Relaxed structures from a DFT study of the etch step CF4(g) → CF3 (on 1 Ru) + F (on 3 Ru) (CF4 breaking its C-F bond) on bare Ru(0001)

They can include metastable forms and reference structures, such as a clean host or a free molecule. Learned potentials proposed many of the starting structures, and made any amorphous part.

A slab (CF4Ru64), relaxed in r2SCAN+rVV10 with the first 32 atoms held:
69
Lattice="10.788 0 0 -5.394 9.3427 0 0 0 25" pbc="T T F"
Ru 0 1.557 6
Ru 2.697 1.557 6
Ru 5.394 1.557 6
Ru 8.091 1.557 6
Ru -1.348 3.893 6
Ru 1.349 3.893 6
Ru 4.046 3.893 6
Ru 6.743 3.893 6
Ru -2.697 6.229 6
Ru 0 6.229 6
Ru 2.697 6.229 6
Ru 5.394 6.229 6
Ru -4.045 8.564 6
Ru -1.348 8.564 6
Ru 1.349 8.564 6
Ru 4.046 8.564 6
Ru 1.349 0.779 8.126
Ru 4.045 0.779 8.126
Ru 6.743 0.779 8.126
Ru 9.44 0.779 8.126
Ru 0 3.114 8.126
Ru 2.697 3.114 8.126
Ru 5.394 3.114 8.126
Ru 8.091 3.114 8.126
Ru -1.348 5.45 8.126
Ru 1.349 5.45 8.126
Ru 4.046 5.45 8.126
Ru 6.743 5.45 8.126
Ru -2.697 7.786 8.126
Ru 0 7.786 8.126
Ru 2.697 7.786 8.126
Ru 5.394 7.786 8.126
Ru -0.002 1.559 10.253
Ru 2.695 1.558 10.255
Ru 5.392 1.559 10.254
Ru 8.089 1.558 10.255
Ru -1.35 3.894 10.254
Ru 1.346 3.894 10.254
Ru 4.044 3.894 10.254
Ru 6.74 3.894 10.254
Ru -2.699 6.23 10.254
Ru -0.002 6.23 10.255
Ru 2.695 6.23 10.254
Ru 5.392 6.23 10.255
Ru -4.047 8.565 10.253
Ru -1.351 8.565 10.254
Ru 1.346 8.565 10.254
Ru 4.043 8.565 10.253
Ru 1.348 0.783 12.303
Ru 4.042 0.779 12.304
Ru 6.739 0.781 12.304
Ru 9.433 0.782 12.303
Ru -0.002 3.117 12.304
Ru 2.693 3.116 12.304
Ru 5.392 3.116 12.304
Ru 8.087 3.116 12.304
Ru -1.352 5.452 12.304
Ru 1.345 5.451 12.304
Ru 4.042 5.452 12.304
Ru 6.739 5.451 12.304
Ru -2.699 7.787 12.304
Ru -0.004 7.788 12.304
Ru 2.694 7.787 12.304
Ru 5.39 7.784 12.303
F 10.772 0.012 15.432
C 10.746 0.017 16.761
F 9.504 0.209 17.173
F 0.731 0.992 17.209
F 5.795 8.198 17.211

A slab (CF4Ru64), relaxed in r2SCAN+rVV10 with the first 32 atoms held:
69
Lattice="10.788 0 0 -5.394 9.3427 0 0 0 25" pbc="T T F"
Ru 0 1.557 6
Ru 2.697 1.557 6
Ru 5.394 1.557 6
Ru 8.091 1.557 6
Ru -1.348 3.893 6
Ru 1.349 3.893 6
Ru 4.046 3.893 6
Ru 6.743 3.893 6
Ru -2.697 6.229 6
Ru 0 6.229 6
Ru 2.697 6.229 6
Ru 5.394 6.229 6
Ru -4.045 8.564 6
Ru -1.348 8.564 6
Ru 1.349 8.564 6
Ru 4.046 8.564 6
Ru 1.349 0.779 8.126
Ru 4.045 0.779 8.126
Ru 6.743 0.779 8.126
Ru 9.44 0.779 8.126
Ru 0 3.114 8.126
Ru 2.697 3.114 8.126
Ru 5.394 3.114 8.126
Ru 8.091 3.114 8.126
Ru -1.348 5.45 8.126
Ru 1.349 5.45 8.126
Ru 4.046 5.45 8.126
Ru 6.743 5.45 8.126
Ru -2.697 7.786 8.126
Ru 0 7.786 8.126
Ru 2.697 7.786 8.126
Ru 5.394 7.786 8.126
Ru -0.002 1.558 10.254
Ru 2.695 1.558 10.254
Ru 5.391 1.558 10.254
Ru 8.089 1.558 10.253
Ru -1.351 3.894 10.254
Ru 1.346 3.894 10.253
Ru 4.043 3.894 10.254
Ru 6.74 3.895 10.254
Ru -2.699 6.23 10.254
Ru -0.002 6.23 10.254
Ru 2.695 6.23 10.253
Ru 5.392 6.231 10.254
Ru -4.048 8.565 10.256
Ru -1.351 8.565 10.255
Ru 1.346 8.565 10.254
Ru 4.044 8.565 10.253
Ru 1.345 0.785 12.305
Ru 4.045 0.782 12.303
Ru 6.74 0.78 12.304
Ru 9.434 0.782 12.303
Ru -0.003 3.116 12.304
Ru 2.693 3.118 12.304
Ru 5.391 3.116 12.304
Ru 8.088 3.116 12.304
Ru 6.739 5.45 12.303
Ru -1.351 5.451 12.304
Ru 1.345 5.452 12.304
Ru 4.043 5.451 12.303
Ru -2.696 7.784 12.306
Ru -0.003 7.788 12.305
Ru 2.694 7.788 12.303
Ru 5.387 7.786 12.305
F -3.014 7.858 15.542
F 1.458 0.473 15.617
F 5.616 8.038 15.569
C -4.037 8.556 16.018
F -4.024 8.512 17.339
